Relaxed structures from a DFT study of interstitial H in amorphous In-Ga-Sn-Zn oxide (In:Ga:Sn:Zn = 2:1:1:2)

They can include metastable forms and reference structures, such as a clean host or a free molecule. Learned potentials proposed many of the starting structures, and made any amorphous part.

A periodic cell (Ga10HIn20O85Sn10Zn20, charge -1), relaxed in HSE06:
146
Lattice="12.1761 0 0 0 12.1761 0 0 0 12.1761" pbc="T T T"
O 8.742 0.009 0.176
Zn 3.11 5.33 0.197
O 0.475 0.433 0.394
In 9.893 2.42 0.396
Ga 6.536 3.847 0.386
O 4.71 3.898 0.473
O 3.217 11.779 0.64
O 7.464 2.352 0.945
Zn 9.602 10.587 0.879
In 6.829 0.301 1.024
O 2.304 2.438 1.01
O 1.488 8.097 1.062
Ga 6.025 6.738 1.237
Zn 0.675 3.546 1.305
O 1.441 5.279 1.284
O 7.154 5.292 1.428
In 9.408 5.945 1.435
O 4.214 6.513 1.507
Zn 3.477 8.319 1.452
Zn 12.017 9.224 1.482
O 11.072 7.267 1.608
O 6.665 8.416 1.64
Ga 3.891 2.939 1.773
O 10.33 1.226 2.011
O 9.753 3.949 1.966
O 5.612 11.012 1.966
O 4.73 1.415 2.383
Sn 0.656 6.706 2.402
In 0.122 0.568 2.486
O 11.57 10.777 2.492
O 8.536 10.653 2.576
Sn 3.817 11.661 2.586
Zn 8.135 2.809 2.753
Zn 8.28 8.66 2.843
O 3.204 9.699 2.8
O 0.362 2.693 3.117
O 7.185 0.726 3.21
O 8.594 6.743 3.194
O 3.443 3.851 3.275
O 2.214 0.496 3.449
Zn 3.964 5.694 3.413
O 6.459 3.459 3.547
In 9.336 0.249 3.629
O 0.495 8.439 3.619
O 2.327 6.709 3.735
In 6.659 10.867 3.767
O 11.804 5.631 3.862
In 10.816 3.618 3.982
O 5.629 6.572 3.969
In 7.246 5.313 4.142
O 9.916 8.842 4.233
Sn 5.68 1.736 4.256
O 9.186 2.257 4.345
In 2.143 2.612 4.365
Sn 2.361 8.734 4.428
O 11.298 0.22 4.537
In 11.724 10.198 4.487
O 4.782 11.772 4.452
O 7.101 9.054 4.661
In 10.078 6.774 4.795
O 9.261 4.822 4.862
Ga 5.736 7.928 5.214
O 1.58 10.425 5.164
O 8.352 11.402 5.298
O 3.989 1.938 5.393
O 4.097 8.675 5.394
In 1.046 5.95 5.492
In 2.862 12.034 5.58
O 1.568 4.034 5.712
O 6.823 1.718 5.947
Sn 8.924 9.489 5.86
Ga 11.541 1.268 6.072
O 11.089 3.079 6.111
In 8.463 3.231 6.149
O 6.997 4.772 6.149
O 1.721 7.763 6.167
O 1.232 1.254 6.269
O 10.875 9.877 6.431
O 11.395 6.622 6.458
O 8.787 7.567 6.532
O 4.099 5.559 6.551
Zn 3.561 7.474 7.015
O 5.97 7.509 7.012
Zn 2.914 4.123 7.108
Zn 0.029 8.293 7.082
In 7.554 12.163 7.128
Zn 5.017 1.908 7.251
O 10.534 0.494 7.386
O 7.846 9.991 7.471
Sn 5.806 5.382 7.632
O 2.854 11.778 7.585
O 5.59 0.102 7.702
Zn 12.042 4.108 7.681
Zn 10.06 6.449 8.005
O 8.694 2.653 8.106
O 1.562 5.264 8.113
O 3.268 2.512 8.154
O 5.878 3.43 8.292
Sn 7.529 8.136 8.255
Sn 1.768 1.128 8.382
In 11.12 10.9 8.416
O 3.392 8.436 8.646
O 0.35 9.282 8.587
O 0.249 2.481 8.808
O 7.286 6.172 8.771
In 2.235 10.148 8.829
Zn 10.447 1.896 8.873
O 10.742 4.91 8.88
O 4.491 5.831 9.208
O 9.314 7.82 9.16
O 7.718 0.362 9.263
O 0.799 11.764 9.25
H 9.841 10.166 9.414
Ga 2.651 5.601 9.509
Sn 7.289 2.67 9.574
In 5.644 11.899 9.721
O 6.38 8.961 9.759
O 3.79 11.127 10.008
O 10.7 0.276 10.148
Zn 3.976 2.78 10.108
In 4.645 7.718 10.129
O 2.337 1.546 10.437
O 5.636 1.767 10.438
Ga 8.971 0.286 10.594
Zn 0.939 3.108 10.556
Zn 7.71 6.002 10.645
O 9.036 2.236 10.685
O 2.616 4.176 10.697
Zn 11.062 5.298 10.736
O 11.948 7.12 10.817
O 7.088 4.185 10.862
O 2.721 6.837 10.941
In 10.199 8.283 10.962
O 1.765 9.707 11.049
Zn 12.094 11.415 11.129
Ga 1.279 7.949 11.353
O 9.43 6.173 11.562
O 6.25 7.079 11.556
Ga 3.393 10.415 11.59
O 6.32 11.154 11.575
O 11.665 3.556 11.831
Sn 6.651 9.184 11.88
O 4.469 8.991 12.001
O 8.616 9.132 12.033
O 11.175 9.886 11.994
Ga 2.143 0.96 12.143

A periodic cell (Ga10HIn20O85Sn10Zn20, charge -1), relaxed in r2SCAN:
146
Lattice="12.1761 0 0 0 12.1761 0 0 0 12.1761" pbc="T T T"
O 9.009 -0.001 0.197
Zn 3.14 5.34 0.165
O 0.349 0.354 0.315
In 9.965 2.318 0.436
Ga 6.622 3.725 0.404
O 4.786 3.825 0.393
O 3.146 11.748 0.657
O 7.611 2.249 0.926
O 2.292 2.37 1.009
Zn 9.774 10.537 0.954
In 7.081 0.112 1.116
O 1.572 8.041 1.098
Ga 6.037 6.69 1.181
Zn 0.709 3.523 1.339
O 1.526 5.227 1.296
O 7.189 5.254 1.377
In 9.425 5.927 1.449
O 4.231 6.466 1.475
Zn 3.551 8.31 1.486
O 11.141 7.145 1.595
O 6.614 8.386 1.621
Ga 3.9 2.929 1.708
Zn 12.099 9.144 1.655
O 9.769 3.917 1.956
O 5.609 11.009 2.029
O 10.359 1.276 2.164
O 4.671 1.431 2.442
Sn 0.706 6.624 2.429
In 0.124 0.544 2.502
O 8.43 10.741 2.508
O 11.479 10.78 2.494
Sn 3.806 11.676 2.598
Zn 8.174 2.806 2.785
Zn 8.213 8.743 2.806
O 3.195 9.69 2.812
O 0.376 2.7 3.13
O 8.57 6.848 3.134
O 3.461 3.873 3.214
O 7.162 0.774 3.263
O 6.433 3.511 3.386
Zn 3.975 5.703 3.408
O 2.153 0.489 3.459
O 0.482 8.451 3.582
In 9.313 0.272 3.701
O 2.337 6.696 3.783
O 11.829 5.612 3.918
O 5.584 6.655 3.933
In 6.573 10.952 3.908
In 10.807 3.608 3.977
In 7.207 5.377 4.003
O 9.884 8.909 4.213
Sn 5.659 1.854 4.255
In 2.161 2.644 4.311
O 9.167 2.287 4.441
Sn 2.344 8.74 4.449
In 11.693 10.197 4.515
O 4.683 11.784 4.505
O 11.271 0.201 4.615
O 9.207 4.869 4.672
O 7.056 9.101 4.681
In 10.028 6.804 4.832
O 1.539 10.427 5.192
Ga 5.716 7.944 5.251
O 8.302 11.449 5.326
O 3.934 1.987 5.409
O 4.069 8.693 5.449
In 1.049 5.931 5.555
In 2.794 12.053 5.605
O 1.557 3.979 5.762
O 6.783 1.885 5.934
Sn 8.866 9.538 5.86
O 6.829 4.849 6.006
Ga 11.407 1.274 6.158
O 11.067 3.105 6.179
In 8.446 3.475 6.195
O 1.647 7.79 6.194
O 1.097 1.149 6.389
O 8.687 7.615 6.443
O 10.863 9.804 6.449
O 4.053 5.611 6.525
O 11.347 6.531 6.532
Zn 3.491 7.48 7.021
Zn 2.988 4.098 7.091
O 5.97 7.566 7.062
In 7.922 0.278 7.236
Zn 5.051 1.894 7.23
Zn 12.104 8.154 7.221
H 9.125 4.917 7.277
O 10.248 0.438 7.37
Zn 0.033 4.089 7.611
Sn 5.795 5.45 7.601
O 8.059 10.066 7.628
O 2.907 11.792 7.633
O 5.861 0.196 7.734
O 8.553 2.479 8.077
O 1.591 5.304 8.068
Zn 9.931 6.096 8.059
O 3.283 2.503 8.152
In 11.196 10.914 8.224
O 5.844 3.491 8.283
Sn 7.63 8.154 8.263
Sn 1.753 1.135 8.406
O 0.32 9.276 8.618
O 3.374 8.434 8.652
O 0.257 2.491 8.819
O 7.275 6.203 8.82
In 2.232 10.152 8.832
Zn 10.343 2.756 8.979
O 10.887 4.667 9.089
O 9.483 7.775 9.079
O 4.493 5.834 9.2
O 0.701 11.798 9.265
O 7.748 0.437 9.498
Sn 7.125 2.529 9.525
Ga 2.649 5.623 9.5
In 5.724 11.778 9.71
O 6.429 9.005 9.763
O 3.828 11.086 10.017
Zn 3.918 2.76 10.133
In 4.682 7.727 10.106
O 10.327 10.981 10.079
O 2.301 1.531 10.445
O 5.513 1.705 10.421
Ga 9.205 0.126 10.564
O 9.7 1.939 10.605
Zn 0.922 3.124 10.565
O 2.609 4.186 10.69
Zn 7.743 5.885 10.65
O 12.018 7.062 10.791
O 7.378 3.963 10.894
Zn 11.196 5.276 10.915
O 2.748 6.85 10.938
In 10.233 8.214 10.983
O 1.748 9.723 11.054
Zn 12.153 11.093 11.125
Ga 1.294 7.938 11.412
O 9.459 6.139 11.549
O 6.289 7.019 11.508
Ga 3.412 10.398 11.612
O 6.419 11.125 11.623
O 11.738 3.564 11.911
Sn 6.711 9.149 11.881
O 4.489 8.969 11.995
Ga 2.041 0.902 12.128
O 8.681 9.082 12.105
O 11.304 9.639 12.15

A periodic cell (Ga10HIn20O85Sn10Zn20, charge -1), relaxed in HSE06:
146
Lattice="12.1761 0 0 0 12.1761 0 0 0 12.1761" pbc="T T T"
Zn 3.122 5.351 0.162
O 8.993 12.158 0.2
O 0.375 0.339 0.341
Ga 6.639 3.706 0.388
O 4.808 3.809 0.399
In 9.98 2.325 0.455
O 3.167 11.746 0.664
O 7.616 2.235 0.935
O 2.309 2.373 1.008
Zn 9.757 10.526 0.952
In 7.097 0.086 1.136
O 1.563 8.037 1.088
Ga 6.043 6.678 1.151
Zn 0.726 3.525 1.349
O 1.527 5.236 1.318
O 7.196 5.247 1.341
In 9.421 5.918 1.462
O 4.241 6.466 1.463
Zn 3.547 8.308 1.473
O 11.134 7.126 1.597
O 6.615 8.373 1.591
Zn 12.105 9.152 1.646
Ga 3.919 2.923 1.706
O 9.777 3.917 1.963
O 5.616 11.026 2.059
O 10.353 1.262 2.165
Sn 0.695 6.633 2.425
In 0.114 0.538 2.514
O 4.663 1.429 2.473
O 8.426 10.749 2.527
O 11.49 10.776 2.506
Sn 3.806 11.67 2.612
Zn 8.185 2.813 2.786
Zn 8.167 8.741 2.83
O 3.19 9.687 2.807
O 0.373 2.694 3.139
O 8.559 6.839 3.137
O 3.478 3.872 3.204
O 7.154 0.779 3.282
O 6.453 3.525 3.398
Zn 3.969 5.717 3.39
O 2.149 0.489 3.458
O 0.48 8.448 3.574
In 9.303 0.279 3.714
O 2.327 6.707 3.764
O 11.822 5.617 3.911
In 6.559 10.978 3.941
In 10.812 3.612 3.994
In 7.204 5.385 4.026
O 5.588 6.652 3.95
O 9.874 8.899 4.232
Sn 5.665 1.882 4.25
In 2.178 2.651 4.287
O 9.174 2.292 4.449
Sn 2.339 8.736 4.434
In 11.684 10.187 4.511
O 4.647 11.749 4.516
O 11.255 0.193 4.615
O 9.206 4.869 4.673
O 7.043 9.119 4.684
In 10.011 6.803 4.843
O 1.53 10.414 5.173
Ga 5.71 7.952 5.254
O 8.296 11.451 5.341
O 3.942 1.987 5.387
O 4.055 8.676 5.436
In 1.03 5.928 5.531
In 2.766 12.043 5.598
O 1.583 3.995 5.724
O 6.773 1.89 5.926
Sn 8.865 9.545 5.866
O 6.838 4.856 6.018
Ga 11.403 1.269 6.154
O 11.096 3.1 6.166
In 8.433 3.473 6.194
O 1.645 7.771 6.167
O 1.086 1.126 6.401
O 8.689 7.63 6.447
O 10.855 9.823 6.445
O 4.066 5.613 6.544
O 11.346 6.541 6.52
Zn 3.481 7.484 7.016
Zn 2.982 4.102 7.08
O 5.982 7.57 7.058
Zn 5.043 1.887 7.211
Zn 12.12 8.173 7.19
In 7.939 0.273 7.256
H 9.139 4.893 7.271
O 10.242 0.427 7.361
Zn 0.035 4.086 7.628
Sn 5.798 5.463 7.601
O 8.057 10.056 7.627
O 2.901 11.797 7.622
O 5.9 0.226 7.772
O 3.271 2.492 8.142
O 8.539 2.477 8.079
O 1.601 5.293 8.07
Zn 9.937 6.098 8.059
In 11.209 10.923 8.224
O 5.83 3.503 8.266
Sn 7.633 8.149 8.261
Sn 1.749 1.133 8.4
O 3.375 8.449 8.647
O 0.343 9.301 8.581
O 0.264 2.486 8.815
O 7.277 6.2 8.807
In 2.244 10.165 8.831
Zn 10.326 2.772 9.007
O 10.89 4.668 9.098
O 9.465 7.767 9.095
O 4.495 5.852 9.197
O 0.712 11.801 9.255
O 7.756 0.471 9.533
Sn 7.09 2.53 9.493
Ga 2.659 5.619 9.499
In 5.73 11.806 9.738
O 6.433 8.983 9.758
O 3.845 11.086 10.014
Zn 3.893 2.751 10.12
In 4.674 7.739 10.093
O 10.342 11.008 10.069
O 5.5 1.715 10.407
O 2.288 1.521 10.453
Ga 9.219 0.141 10.578
O 9.782 1.918 10.641
Zn 0.919 3.107 10.568
Zn 7.735 5.87 10.645
O 2.607 4.19 10.69
O 12.008 7.078 10.797
O 7.389 3.93 10.874
Zn 11.191 5.283 10.928
O 2.736 6.855 10.925
In 10.219 8.197 10.997
O 1.755 9.73 11.051
Zn 12.148 11.097 11.129
Ga 1.291 7.947 11.402
O 6.282 7.02 11.49
O 9.451 6.133 11.566
Ga 3.42 10.405 11.607
O 6.409 11.11 11.636
O 11.75 3.573 11.924
Sn 6.708 9.137 11.861
O 4.486 8.968 11.979
Ga 2.055 0.899 12.144
O 8.668 9.083 12.081
O 11.288 9.634 12.147

A periodic cell (Ga10HIn20O85Sn10Zn20, charge -1), relaxed in r2SCAN:
146
Lattice="12.1761 0 0 0 12.1761 0 0 0 12.1761" pbc="T T T"
O 8.669 9.122 0.007
O 11.292 9.727 0.016
O 8.931 0.08 0.106
Zn 3.164 5.347 0.206
O 0.276 0.404 0.304
In 10.055 2.237 0.37
Ga 6.466 3.828 0.497
O 4.636 3.874 0.558
O 3.078 11.774 0.659
O 7.504 2.343 0.892
Zn 9.762 10.658 0.915
In 6.988 0.248 1.022
O 2.194 2.36 1.036
O 1.56 8.078 1.091
Zn 0.658 3.566 1.347
O 1.543 5.236 1.328
Ga 6.018 6.783 1.281
In 9.482 5.892 1.408
O 4.21 6.52 1.516
Zn 3.523 8.339 1.475
O 7.082 5.28 1.577
O 11.157 7.157 1.575
O 6.621 8.473 1.702
Zn 12.106 9.184 1.659
Ga 3.752 2.915 1.811
O 9.777 3.879 1.903
O 5.586 11.037 1.926
O 10.351 1.227 2.123
O 4.669 1.43 2.398
Sn 0.716 6.656 2.42
In 0.146 0.565 2.514
O 8.499 10.705 2.501
O 11.519 10.8 2.522
Sn 3.791 11.675 2.57
Zn 8.178 2.75 2.713
Zn 8.382 8.718 2.698
O 3.212 9.704 2.818
O 0.372 2.705 3.138
O 8.655 6.835 3.086
O 7.17 0.72 3.199
O 3.407 3.833 3.345
Zn 3.953 5.67 3.423
O 2.178 0.479 3.465
O 0.506 8.467 3.584
In 9.333 0.229 3.688
O 6.568 3.405 3.691
In 6.628 10.82 3.737
O 2.346 6.715 3.783
In 7.223 5.439 3.902
O 11.839 5.626 3.904
O 5.559 6.666 3.912
In 10.789 3.6 3.955
Sn 5.616 1.679 4.24
O 9.939 8.85 4.194
O 9.177 2.238 4.373
Sn 2.367 8.755 4.45
O 4.771 11.759 4.447
In 2.076 2.603 4.471
In 11.725 10.211 4.528
O 11.3 0.205 4.596
O 9.197 4.836 4.696
O 7.092 9.026 4.675
In 10.073 6.751 4.808
O 1.574 10.438 5.208
Ga 5.71 7.929 5.258
O 8.314 11.367 5.27
O 3.935 1.893 5.429
In 1.087 5.956 5.516
O 4.085 8.725 5.463
In 2.871 12.03 5.617
In 8.001 3.325 5.847
O 1.656 4.061 5.845
Sn 8.886 9.447 5.812
O 6.736 1.66 5.956
O 11.331 3.128 6.013
O 6.893 5.062 5.98
Ga 11.463 1.271 6.131
O 1.655 7.812 6.185
O 1.18 1.221 6.301
O 10.862 9.784 6.434
O 4.072 5.706 6.536
O 11.381 6.508 6.542
O 8.805 7.529 6.513
H 10.107 3.232 6.822
Zn 3.476 7.536 7.059
O 5.995 7.613 7.083
In 7.696 0.004 7.173
Zn 3.062 4.186 7.17
Zn 12.142 8.188 7.188
O 10.327 0.471 7.344
Zn 4.987 1.85 7.298
O 9.285 3.189 7.431
O 7.996 10.003 7.52
Zn 0.111 4.192 7.615
Sn 5.817 5.525 7.596
O 2.844 11.829 7.646
O 5.654 0.067 7.687
O 5.821 3.548 8.095
O 1.647 5.398 8.124
Zn 10.021 6.344 8.079
O 3.267 2.542 8.179
In 11.189 10.942 8.204
Sn 7.619 8.172 8.293
Sn 1.718 1.196 8.391
O 0.334 9.32 8.586
O 3.37 8.486 8.685
O 0.27 2.607 8.788
O 7.42 6.177 8.767
In 2.225 10.207 8.85
O 10.845 4.841 9
Zn 10.287 2.896 9.061
O 9.478 7.934 9.111
O 4.558 5.91 9.232
O 7.811 0.209 9.268
O 0.668 11.862 9.265
Ga 2.714 5.67 9.545
Sn 7.123 2.82 9.569
In 5.716 11.907 9.718
O 6.455 8.991 9.796
O 3.821 11.151 10.026
O 10.313 10.886 10.069
Zn 3.884 2.763 10.181
In 4.676 7.8 10.151
Ga 9.184 0.094 10.442
O 5.506 1.786 10.396
O 2.251 1.573 10.45
O 9.998 1.782 10.545
Zn 0.925 3.186 10.558
O 2.63 4.221 10.709
Zn 7.687 6.005 10.687
O 11.994 7.157 10.783
Zn 11.179 5.375 10.867
O 6.904 4.291 10.988
O 2.765 6.89 10.982
In 10.226 8.347 10.999
O 1.734 9.764 11.051
Zn 12.117 11.152 11.099
Ga 1.298 7.978 11.401
O 9.438 6.199 11.534
O 6.286 7.122 11.608
Ga 3.396 10.45 11.604
O 6.41 11.178 11.587
O 11.725 3.664 11.872
Sn 6.699 9.216 11.933
O 4.48 9.036 12.018
Ga 1.974 0.921 12.115

A periodic cell (Ga10HIn20O85Sn10Zn20, charge -1), relaxed in HSE06:
146
Lattice="12.1761 0 0 0 12.1761 0 0 0 12.1761" pbc="T T T"
O 8.819 0.052 0.104
O 11.219 9.757 0.056
Zn 3.148 5.357 0.211
O 0.284 0.437 0.318
In 10.12 2.197 0.325
Ga 6.479 3.845 0.474
O 4.651 3.887 0.523
O 3.071 11.774 0.671
O 7.456 2.343 0.912
Zn 9.65 10.641 0.903
In 6.895 0.303 0.999
O 2.222 2.374 1.025
O 1.536 8.088 1.103
Zn 0.672 3.57 1.34
O 1.523 5.255 1.336
Ga 6.023 6.78 1.292
In 9.499 5.88 1.428
O 4.215 6.526 1.52
Zn 3.502 8.332 1.48
O 7.076 5.275 1.585
O 11.144 7.17 1.617
O 6.627 8.473 1.694
Zn 12.063 9.187 1.68
Ga 3.799 2.902 1.773
O 9.804 3.868 1.891
O 5.587 11.041 1.926
O 10.331 1.18 2.083
O 4.705 1.414 2.377
Sn 0.713 6.675 2.429
In 0.144 0.573 2.522
O 8.555 10.655 2.579
O 11.605 10.811 2.588
Sn 3.795 11.669 2.576
Zn 8.223 2.747 2.686
Zn 8.355 8.68 2.766
O 3.218 9.709 2.823
O 0.374 2.688 3.129
O 8.656 6.801 3.106
O 7.188 0.689 3.2
O 3.466 3.819 3.299
Zn 3.949 5.674 3.417
O 2.208 0.49 3.457
O 0.512 8.463 3.617
In 9.344 0.225 3.707
O 6.621 3.369 3.711
In 6.649 10.812 3.703
O 2.351 6.734 3.761
In 7.234 5.397 3.94
O 11.839 5.629 3.888
O 5.59 6.633 3.925
In 10.811 3.623 3.956
Sn 5.648 1.665 4.224
O 9.963 8.829 4.252
O 9.215 2.236 4.358
In 2.131 2.616 4.422
Sn 2.376 8.759 4.448
O 4.793 11.754 4.439
O 11.303 0.23 4.623
In 11.749 10.219 4.563
O 9.212 4.827 4.713
O 7.106 9.032 4.658
In 10.079 6.743 4.811
Ga 5.725 7.924 5.238
O 1.602 10.445 5.204
O 8.327 11.374 5.316
O 3.985 1.896 5.394
O 4.105 8.72 5.432
In 1.076 5.962 5.497
In 2.894 12.046 5.61
O 1.756 4.116 5.722
Sn 8.894 9.446 5.831
In 8.053 3.266 5.86
O 6.74 1.627 5.964
O 11.394 3.204 5.996
O 6.914 4.984 6.012
Ga 11.607 1.361 6.068
O 1.295 1.296 6.244
O 1.695 7.801 6.171
O 11.409 6.571 6.494
O 8.826 7.534 6.543
O 10.83 9.885 6.462
O 4.095 5.705 6.556
H 10.132 3.322 6.854
Zn 3.513 7.548 7.052
O 6.005 7.588 7.053
In 7.42 12.051 7.136
Zn 3.025 4.197 7.151
Zn 0.025 8.207 7.167
Zn 4.962 1.925 7.275
O 9.337 3.166 7.449
O 10.686 0.648 7.488
O 7.861 9.955 7.458
Sn 5.817 5.512 7.597
O 2.764 11.806 7.625
O 5.48 0.101 7.728
Zn 0.013 4.295 7.74
O 5.776 3.563 8.144
O 1.648 5.393 8.114
Zn 9.996 6.44 8.052
O 3.241 2.551 8.18
In 11.253 10.964 8.238
Sn 7.567 8.168 8.311
Sn 1.734 1.193 8.401
O 0.363 9.339 8.561
O 3.38 8.498 8.686
Zn 10.44 2.215 8.776
O 0.294 2.608 8.784
O 7.374 6.194 8.781
In 2.237 10.206 8.873
O 10.829 4.986 8.95
O 9.408 7.993 9.139
O 7.761 0.058 9.204
O 4.54 5.923 9.232
O 0.706 11.872 9.326
Ga 2.706 5.677 9.539
Sn 7.144 2.809 9.55
O 6.407 8.973 9.804
In 5.655 11.965 9.762
O 3.785 11.166 10.049
O 10.313 10.9 10.057
Zn 3.888 2.791 10.166
In 4.651 7.79 10.161
O 5.508 1.808 10.439
Ga 9.08 0.014 10.451
O 2.259 1.589 10.456
O 9.926 1.69 10.527
Zn 0.929 3.189 10.564
O 2.617 4.239 10.704
Zn 7.677 6.021 10.697
Zn 11.097 5.374 10.803
O 11.952 7.185 10.823
O 6.995 4.265 10.982
O 2.734 6.897 10.975
In 10.195 8.355 11.015
O 1.709 9.759 11.072
Zn 12.09 11.162 11.141
Ga 1.272 7.976 11.418
O 9.418 6.226 11.574
O 6.261 7.123 11.62
Ga 3.367 10.447 11.618
O 6.336 11.178 11.595
O 11.713 3.636 11.864
Sn 6.651 9.218 11.928
O 4.453 9.034 12.02
Ga 1.987 0.931 12.118
O 8.609 9.157 12.114
